Relaxed structures: amorphous Zr52Co27Ti21

A learned potential made each cell by melting and quenching, and DFT then relaxed it at 0 K.

A cell of the glass, with its volume free (Co26Ti21Zr51), relaxed in r2SCAN:
98
Lattice="12.1457 0 0 0 12.1457 0 0 0 12.1457" pbc="T T T"
Zr 1.522 10.117 0.018
Zr 1.308 0.98 0.108
Ti 11.772 7.751 0.307
Ti 4.039 11.811 0.35
Zr 9.213 1.935 0.46
Zr 6.59 4.153 0.824
Zr 8.685 6.91 0.964
Co 8.433 11.618 0.998
Zr 11.747 3.355 1.121
Zr 11.091 11.615 1.094
Zr 3.858 5.695 1.439
Co 2.03 8.112 1.511
Ti 4.183 9.09 1.458
Co 7.287 9.1 1.655
Co 4.807 1.927 1.767
Co 10.774 5.674 1.76
Zr 1.033 6.001 2.263
Co 9.529 9.056 2.323
Zr 6.094 11.203 2.394
Zr 2.456 3.028 2.533
Co 0.557 1.313 2.635
Zr 2.235 11.263 2.745
Zr 8.868 4.319 2.787
Zr 6.097 6.944 2.753
Zr 7.369 1.712 2.997
Zr 12.078 9.208 2.978
Zr 10.565 1.677 3.699
Zr 5.404 4.022 3.674
Zr 9.304 11.152 3.655
Ti 2.827 8.047 3.821
Zr 10.109 6.925 3.865
Co 11.916 11.445 4.046
Zr 4.385 1.012 4.116
Zr 12.012 4.292 4.268
Zr 7.529 9.006 4.365
Zr 2.835 5.308 4.713
Co 6.837 11.843 4.693
Zr 4.347 10.151 4.915
Co 4.86 7.078 4.964
Zr 1.251 1.38 5.109
Zr 7.329 6.055 5.344
Ti 0.504 7.241 5.57
Ti 1.385 10.171 5.621
Ti 10.598 9.162 5.657
Ti 6.345 2.672 5.85
Zr 9.336 3.825 5.764
Ti 8.48 1.022 5.883
Ti 3.47 2.892 6.201
Co 11.235 2.38 6.492
Zr 11.134 11.849 6.513
Co 8.491 8.121 6.587
Ti 5.879 12.071 6.661
Ti 3.265 0.282 6.912
Zr 2.901 7.692 6.87
Zr 5.907 8.476 6.941
Zr 10.354 6.536 7.04
Zr 4.902 5.14 7.138
Zr 0.671 4.438 7.153
Zr 8.351 10.625 7.246
Co 0.164 9.072 7.434
Co 3.803 10.133 7.365
Co 7.615 3.379 7.604
Co 1.342 11.479 7.702
Ti 0.748 1.639 8.088
Co 10.06 4.317 8.127
Co 7.455 0.937 8.278
Ti 9.745 1.81 8.305
Zr 7.61 5.81 8.352
Zr 5.358 2.264 8.653
Ti 10.379 9.018 8.697
Ti 2.905 3.685 8.894
Co 2.933 6.298 9.191
Zr 0.478 6.817 9.202
Zr 2.249 9.543 9.236
Zr 5.52 10.914 9.25
Ti 4.789 7.761 9.394
Zr 7.596 8.475 9.613
Zr 2.972 0.429 9.795
Zr 11.823 11.48 9.795
Zr 11.226 3.725 10.1
Co 1.274 2.423 10.214
Zr 8.018 3.386 10.224
Zr 8.645 11.858 10.248
Ti 9.868 6.483 10.326
Co 12.034 8.978 10.417
Zr 5.014 5.046 10.461
Co 10.93 1.37 10.708
Co 7.473 5.958 10.897
Co 4.257 9.609 11.119
Zr 1.786 4.663 11.378
Ti 2.75 7.43 11.367
Zr 9.585 9.399 11.631
Zr 6.439 1.024 11.724
Co 11.662 5.651 11.686
Zr 3.894 2.63 11.754
Ti 6.529 10.177 11.901
Ti 5.886 7.388 12.045
Co 9.41 4.578 12.138

A cell of the glass, with its volume free (Co28Ti21Zr53), relaxed in r2SCAN:
102
Lattice="12.3011 0 0 0 12.3011 0 0 0 12.3011" pbc="T T T"
Ti 9.208 0.056 0.063
Ti 6.441 0.983 0.078
Co 11.617 10.718 0.226
Ti 0.623 8.515 0.276
Co 4.97 5.328 0.39
Co 2.834 9.068 0.713
Zr 7.384 4.081 0.939
Zr 2.859 3.729 1.026
Ti 3.019 6.723 1.123
Co 5.172 2.746 1.221
Ti 11.025 6.627 1.25
Zr 5.832 7.524 1.279
Co 9.504 2.195 1.506
Zr 7.075 10.428 1.508
Co 0.89 5.702 1.746
Co 9.462 10.744 1.836
Zr 1.496 11.084 1.804
Co 1.775 1.429 1.87
Zr 4.49 0.272 1.958
Zr 12.118 3.235 2.228
Co 9.497 4.881 2.153
Ti 11.263 9.462 2.427
Ti 8.132 0.617 2.562
Zr 8.607 7.842 2.623
Zr 11.08 0.282 2.698
Ti 4.943 5.003 2.745
Zr 4.098 9.458 2.891
Zr 1.229 7.795 3.25
Zr 6.427 2.56 3.504
Co 3.585 6.844 3.615
Ti 3.738 2.273 3.865
Ti 9.606 2.948 3.901
Co 2.935 11.698 3.87
Zr 1.929 4.577 3.96
Ti 7.784 5.278 3.982
Zr 11.014 5.77 4.002
Co 6.594 9.469 3.971
Ti 1.215 1.252 4.28
Co 10.759 8.357 4.331
Zr 8.942 10.498 4.387
Zr 5.943 11.866 4.648
Zr 5.779 7.359 4.757
Zr 0.533 10.5 4.8
Co 8.286 1.105 4.928
Co 11.911 2.834 4.858
Ti 5.043 4.633 5.361
Co 7.834 3.563 5.479
Zr 10.753 0.458 5.626
Zr 8.902 7.597 5.811
Zr 3.504 9.389 5.845
Ti 3.214 0.075 5.949
Co 9.688 5.182 5.934
Ti 2.854 6.475 5.879
Zr 0.082 7.823 6.36
Zr 5.96 2.381 6.632
Zr 2.831 3.158 6.588
Zr 0.063 4.619 6.572
Zr 6.69 9.569 6.894
Ti 0.458 1.688 7.195
Zr 9.624 2.984 7.194
Zr 7.244 5.511 7.223
Zr 10.25 9.864 7.261
Zr 8.412 12.292 7.367
Ti 4.758 7.476 7.738
Ti 5.564 12.104 7.657
Zr 0.749 10.823 7.78
Co 2.204 8.566 7.991
Co 11.032 0.583 8.182
Ti 4.565 4.783 8.246
Zr 10.452 6.023 8.409
Zr 1.74 6.251 8.504
Zr 2.752 0.545 8.701
Zr 4.078 10.174 8.833
Co 4.449 2.262 8.914
Zr 8.47 8.032 9.257
Zr 6.911 1.588 9.409
Zr 11.759 3.453 9.427
Co 5.98 8.762 9.61
Zr 2.315 3.434 9.677
Zr 12.038 8.441 9.666
Co 0.644 0.992 9.849
Ti 9.725 1.591 9.944
Zr 8.291 4.408 9.924
Zr 10.738 11.182 9.978
Zr 7.342 10.873 10.087
Co 4.971 0.102 10.426
Zr 5.944 6.516 10.482
Zr 3.076 7.913 10.625
Co 3.446 5.498 10.767
Zr 1.603 10.739 10.854
Zr 5.2 3.429 10.989
Co 10.657 6.489 11.019
Zr 0.8 5.651 11.48
Co 8.235 2.269 11.565
Zr 2.996 1.118 11.717
Co 7.204 8.644 11.834
Co 0.854 3.053 11.856
Zr 4.742 10.286 11.894
Ti 8.554 6.504 12.03
Zr 10.385 3.953 12.114
Zr 9.734 9.078 12.087
Zr 12.044 0.895 12.16

A cell of the glass, with its volume free (Co26Ti21Zr51), relaxed in r2SCAN:
98
Lattice="12.1345 0 0 0 12.1345 0 0 0 12.1345" pbc="T T T"
Zr 3.215 7.697 0.064
Zr 1.734 0.736 0.209
Zr 6.959 3.893 0.413
Zr 8.487 6.575 0.471
Ti 4.134 4.91 0.694
Co 5.685 6.775 0.845
Co 1.585 5.434 0.85
Zr 5.472 11.017 0.862
Ti 7.439 0.984 1.04
Zr 4.617 1.858 1.103
Zr 10.594 9.199 1.619
Co 12.076 1.768 1.72
Zr 9.706 2.488 1.742
Co 9.063 11.482 1.884
Zr 11.206 5.118 1.966
Zr 7.645 9.254 1.974
Co 0.311 11.22 1.97
Zr 1.978 3.404 2.245
Zr 1.074 7.671 2.34
Zr 2.771 10.494 2.324
Co 8.606 4.874 2.473
Ti 4.895 8.338 2.498
Co 4.696 3.728 2.914
Ti 6.373 5.775 2.875
Ti 6.984 2.867 3.118
Ti 3.406 5.909 3.207
Ti 1.551 0.795 3.434
Zr 10.878 0.332 3.706
Zr 6.595 11.87 3.696
Co 8.601 1.168 3.843
Zr 9.169 7.073 3.756
Ti 4.226 1.475 4.097
Co 0.021 2.65 4.172
Co 4.738 10.086 4.184
Co 11.443 7.778 4.371
Zr 0.535 5.388 4.502
Zr 0.45 10.027 4.477
Zr 9.379 10.069 4.5
Zr 9.73 3.74 4.602
Ti 2.874 8.446 4.761
Ti 6.827 9.025 4.821
Ti 2.191 3.021 5.126
Ti 4.683 4.181 5.264
Zr 5.168 6.989 5.432
Ti 3.071 11.401 5.395
Co 2.857 5.761 5.612
Zr 6.827 2.302 5.838
Zr 7.623 5.508 5.789
Co 1.017 7.289 6.092
Co 5.273 12.05 6.223
Zr 9.688 1.321 6.426
Zr 0.88 0.908 6.534
Co 11.469 3.21 6.598
Zr 10.584 6.064 6.63
Co 11.14 8.577 6.584
Zr 7.531 11.363 6.614
Ti 4.61 9.695 6.865
Zr 8.681 8.578 7.042
Zr 3.994 1.889 7.247
Zr 10.889 10.938 7.176
Zr 1.538 9.482 7.334
Zr 1.205 4.561 7.405
Ti 5.878 4.608 7.818
Ti 3.196 7.012 7.762
Zr 8.886 3.825 7.906
Co 3.621 4.546 7.963
Co 3.441 11.516 8.055
Zr 6.081 7.792 8.261
Ti 0.211 7.119 8.615
Zr 6.794 1.649 8.694
Zr 11.259 1.626 9.038
Ti 8.995 11.938 9.151
Zr 6.123 10.828 9.274
Co 8.295 9.628 9.404
Zr 1.251 11.474 9.432
Zr 1.902 2.319 9.461
Zr 8.882 6.745 9.484
Ti 3.614 9.281 9.575
Zr 11.119 4.66 9.671
Zr 10.819 9.475 9.809
Co 1.437 8.363 9.872
Co 7.695 4.482 10.097
Zr 4.746 3.244 10.318
Zr 2.158 5.371 10.326
Zr 3.998 0.309 10.429
Zr 5.594 5.979 10.455
Zr 8.966 2.352 10.827
Co 6.602 0.867 11.068
Zr 6.319 8.638 11.396
Zr 11.724 6.92 11.634
Co 9.265 8.603 11.552
Ti 8.264 10.864 11.604
Co 2.646 3.079 11.798
Co 3.471 10.279 11.752
Ti 12.122 3.29 11.909
Co 9.824 4.512 12.038
Zr 0.965 9.739 11.992
Zr 10.868 0.041 12.12

A cell of the glass, with its volume free (Co28Ti21Zr53), relaxed in r2SCAN:
102
Lattice="12.2853 0 0 0 12.2853 0 0 0 12.2853" pbc="T T T"
Co 3.456 7.975 0.099
Co 2.418 10.214 0.312
Zr 3.292 5.449 0.422
Zr 10.407 11.07 0.429
Zr 6.248 4.276 0.605
Zr 8.102 8.722 0.681
Co 10.875 8.584 0.943
Co 8.451 1.517 0.952
Ti 0.876 0.116 1.208
Zr 3.881 0.325 1.231
Zr 4.765 9.744 1.527
Zr 7.467 11.606 1.456
Co 0.874 5.385 1.72
Co 4.416 2.753 1.828
Zr 1.759 2.851 1.909
Ti 0.535 9.787 1.856
Ti 5.45 6.923 2.052
Zr 11.107 3.927 2.356
Zr 8.361 6.224 2.477
Zr 2.488 7.563 2.48
Zr 11.396 7.08 2.738
Zr 10.274 0.657 2.834
Zr 8.264 3.127 2.901
Co 2.474 10.821 2.943
Ti 6.078 1.324 3
Co 6.152 4.893 3.124
Zr 3.612 4.712 3.423
Zr 10.116 9.761 3.496
Co 0.172 1.804 3.607
Zr 7.022 9.399 3.704
Co 5.226 11.476 3.725
Zr 3.199 0.859 4.014
Ti 0.448 11.701 4.02
Co 10.119 5.257 4.312
Zr 3.969 9.371 4.436
Zr 0.748 5.431 4.485
Co 8.69 7.727 4.712
Zr 0.869 8.881 4.843
Co 2.988 6.962 4.918
Zr 8.111 12.225 4.877
Zr 5.598 6.664 5.021
Ti 7.943 4.812 5.1
Zr 10.663 2.782 5.237
Zr 5.363 3.151 5.273
Co 10.658 11.646 5.302
Co 7.853 2.417 5.379
Zr 1.665 2.837 5.484
Zr 10.824 7.154 6.112
Zr 5.533 0.245 6.237
Ti 2.618 11.214 6.158
Ti 0.352 0.612 6.48
Zr 9.071 9.82 6.5
Zr 6.04 9.425 6.602
Zr 3.035 5.177 6.744
Co 1.054 6.981 6.741
Co 6.428 4.739 7.028
Zr 7.958 6.994 7.043
Ti 9.507 4.439 7.231
Zr 2.989 8.433 7.314
Zr 12.068 10.296 7.361
Zr 9.816 0.715 7.471
Co 12.145 2.593 7.536
Zr 2.996 1.188 7.715
Ti 0.076 5.036 7.69
Zr 7.432 2.419 7.908
Ti 5.283 6.469 8.11
Co 10.312 8.586 8.378
Ti 4.33 10.972 8.424
Ti 7.184 11.488 8.493
Co 1.879 10.972 8.646
Zr 4.766 3.421 8.71
Ti 0.444 7.936 8.944
Co 5.184 8.763 9.033
Ti 10.104 6.248 9.162
Co 5.608 0.766 9.297
Zr 1.723 3.272 9.281
Zr 0.066 0.565 9.543
Zr 10.583 3.275 9.547
Zr 2.781 6.252 9.632
Zr 7.773 8.568 9.571
Ti 10.009 10.892 9.572
Zr 7.463 5.047 9.736
Co 12.271 5.889 10.064
Ti 2.972 9.228 10.309
Zr 8.567 0.866 10.504
Co 6.657 2.887 10.595
Co 4.906 4.86 10.644
Zr 3.057 0.014 10.687
Zr 10.555 8.557 10.887
Zr 5.707 10.597 11.01
Co 8.221 10.591 11.075
Zr 5.46 7.267 11.247
Ti 0.595 10.511 11.246
Co 1.388 1.71 11.636
Ti 3.78 2.806 11.711
Zr 0.455 4.253 11.791
Co 7.898 6.563 11.776
Ti 6.067 1.227 11.922
Ti 8.808 3.417 12.013
Zr 0.882 7.489 12.051
Zr 11.065 1.679 12.252
Zr 10.231 5.897 12.25

A cell of the glass, with its volume free (Co26Ti21Zr51), relaxed in r2SCAN:
98
Lattice="12.1569 0 0 0 12.1569 0 0 0 12.1569" pbc="T T T"
Co 11.045 5.678 0.052
Zr 6.735 6.549 0.104
Co 2.665 0.799 0.191
Zr 0.865 11.059 0.191
Co 10.605 0.157 0.439
Zr 0.037 7.894 0.404
Ti 3.783 10.527 0.657
Zr 12.139 2.283 0.774
Zr 6.36 3.228 0.884
Co 5.034 8.421 0.918
Ti 7.636 9.257 0.871
Zr 9.08 4.537 1.078
Zr 3.065 3.214 1.224
Ti 10.356 10.069 1.29
Co 5.96 10.914 1.522
Zr 8.038 0.354 1.71
Ti 4.861 0.876 1.807
Ti 2.446 8.523 1.857
Co 1.812 6.331 2.182
Zr 9.388 7.315 2.164
Zr 4.424 5.926 2.259
Ti 2.035 0.489 2.37
Zr 11.756 5.051 2.505
Co 0.753 10.378 2.522
Co 6.94 7.602 2.657
Ti 11.256 0.11 2.837
Ti 9.779 2.529 3.087
Co 4.767 3.534 3.121
Co 0.375 2.154 3.251
Zr 5.088 8.983 3.301
Zr 7.195 5.27 3.469
Zr 11.922 8.308 3.483
Zr 8.322 10.056 3.618
Ti 6.706 2.246 3.778
Zr 2.077 4.125 3.93
Co 8.62 0.565 4.089
Co 9.857 5.471 4.108
Zr 5.734 11.687 4.235
Ti 3.715 1.666 4.292
Zr 2.427 10.509 4.355
Zr 2.684 7.163 4.559
Co 5.702 6.95 4.833
Ti 1.017 0.764 5.129
Ti 4.748 4.6 5.265
Zr 8.725 7.5 5.295
Zr 11.033 10.606 5.25
Zr 8.634 3.695 5.531
Ti 10.293 1.106 5.55
Zr 11.704 3.443 5.572
Zr 11.873 6.245 5.672
Co 5.4 2.369 5.911
Co 0.864 8.729 5.852
Co 8.507 10.408 6.132
Co 2.159 5.123 6.217
Zr 6.202 9.263 6.266
Zr 7.315 0.759 6.488
Ti 3.401 9.152 6.548
Ti 2.583 2.709 6.607
Co 4.197 6.654 6.575
Co 6.885 6.622 6.806
Zr 3.882 12.075 6.76
Zr 11.039 8.633 7.412
Ti 12.137 1.573 7.611
Ti 1.868 7.219 7.653
Zr 1.077 10.831 7.703
Zr 6.552 4.33 7.78
Zr 9.482 5.802 7.768
Ti 0.667 4.471 8.046
Ti 3.558 4.789 8.15
Zr 9.82 11.588 8.085
Co 2.114 1.121 8.25
Zr 9.444 2.548 8.249
Zr 8.229 8.718 8.524
Zr 4.962 1.936 8.642
Co 4.046 9.81 8.625
Ti 6.182 11.14 8.64
Zr 4.932 7.33 8.764
Co 7.782 0.77 9.181
Co 7.272 6.523 9.398
Co 2.07 5.71 9.747
Zr 11.861 6.723 9.707
Zr 3.206 11.809 10.018
Co 6.789 2.603 10.136
Zr 2.054 8.977 10.116
Zr 11.866 0.696 10.209
Zr 2.195 2.766 10.291
Zr 11.16 9.814 10.311
Zr 11.279 3.832 10.433
Zr 8.294 4.595 10.402
Zr 4.978 4.537 10.645
Zr 5.815 9.313 10.777
Zr 8.53 11.137 10.911
Zr 9.347 7.492 11.151
Zr 5.945 0.281 11.401
Zr 9.087 1.875 11.436
Co 4.481 2.179 11.4
Zr 3.46 6.972 11.669
Ti 1.249 5.182 12.123

A cell of the glass, with its volume free (Co28Ti21Zr53), relaxed in r2SCAN:
102
Lattice="12.28 0 0 0 12.28 0 0 0 12.28" pbc="T T T"
Co 5.558 11.55 0.453
Ti 7.593 7.518 0.604
Ti 3.628 7.511 0.736
Zr 9.539 2.695 0.818
Zr 1.365 5.608 0.833
Zr 7.053 4.432 1.233
Co 2.991 1.89 1.268
Zr 0.504 2.737 1.335
Zr 3.906 4.329 1.478
Co 0.497 10.539 1.588
Ti 10.869 5.107 1.665
Zr 5.525 1.665 1.823
Co 9.227 6.54 1.784
Co 5.54 6.69 1.759
Zr 5.742 9.554 1.805
Ti 3.421 11.926 1.777
Zr 12.222 8.028 1.903
Zr 7.863 12.168 1.989
Zr 10.887 12.235 2.035
Zr 9.372 9.358 2.247
Ti 2.34 9.582 2.712
Co 8.157 2.283 3.003
Zr 1.156 0.435 3.314
Co 2.172 3.38 3.439
Co 5.209 11.564 3.397
Zr 3.447 6.421 3.505
Ti 8.733 4.51 3.689
Zr 7.201 7.09 3.696
Zr 10.795 2.626 3.827
Zr 5.834 4.055 4.014
Zr 0.583 5.194 4.033
Zr 10.419 6.973 4.104
Co 1.354 7.832 4.106
Zr 3.66 1.65 4.449
Zr 11.996 10.046 4.351
Co 2.91 11.237 4.383
Zr 4.671 8.862 4.512
Zr 7.418 10.147 4.563
Ti 9.33 12.262 4.598
Zr 6.56 0.937 4.724
Co 9.684 9.194 4.924
Co 11.516 0.399 4.965
Ti 0.86 2.704 5.612
Ti 3.107 4.38 5.601
Co 7.784 5.368 5.722
Ti 2.218 9.294 5.846
Ti 5.349 6.133 6.027
Co 2.812 6.733 6.049
Ti 8.144 2.986 6.091
Zr 10.734 4.592 6.318
Co 6.457 8.116 6.349
Zr 4.536 11.212 6.307
Zr 0.103 7.284 6.429
Zr 1.22 12.141 6.478
Co 7.936 0.375 6.746
Ti 5.475 3.184 6.716
Zr 8.968 7.541 6.759
Zr 10.347 10.688 6.916
Zr 10.524 1.551 6.998
Co 1.124 4.597 7.015
Co 0.452 9.965 7.36
Ti 4.319 8.399 7.513
Zr 7.29 10.107 7.655
Zr 2.967 2.156 7.766
Zr 5.819 0.637 8.312
Zr 7.242 5.203 8.302
Zr 3.754 5.441 8.338
Co 1.92 7.99 8.286
Co 7.541 2.334 8.469
Ti 0.3 2.96 8.68
Co 5.897 7.632 8.937
Ti 8.705 0.005 9.026
Zr 10.28 5.799 8.998
Zr 11.516 8.67 9.059
Zr 2.311 10.5 9.107
Zr 11.85 12.083 9.241
Zr 1.051 5.918 9.32
Co 9.477 10.149 9.533
Zr 5.163 3.207 9.63
Co 1.901 0.918 9.701
Zr 9.639 2.912 9.673
Zr 8.157 7.962 9.948
Zr 5.362 10.24 9.951
Ti 3.556 7.851 10.161
Co 7.384 3.858 10.775
Co 12.163 2.066 10.966
Zr 2.327 3.18 11.056
Co 3.045 5.693 11.09
Zr 5.624 5.923 11.154
Zr 4.048 0.6 11.257
Zr 7.184 1.379 11.301
Ti 11.651 4.356 11.326
Zr 1.106 8.231 11.407
Zr 10.126 0.446 11.477
Ti 8.983 5.343 11.571
Zr 7.848 10.52 11.616
Co 5.76 8.517 11.663
Ti 10.578 7.277 11.792
Zr 11.058 10.06 11.81
Zr 1.146 0.02 12.049
Co 5.067 3.028 12.031
Ti 3.231 10.079 12.089
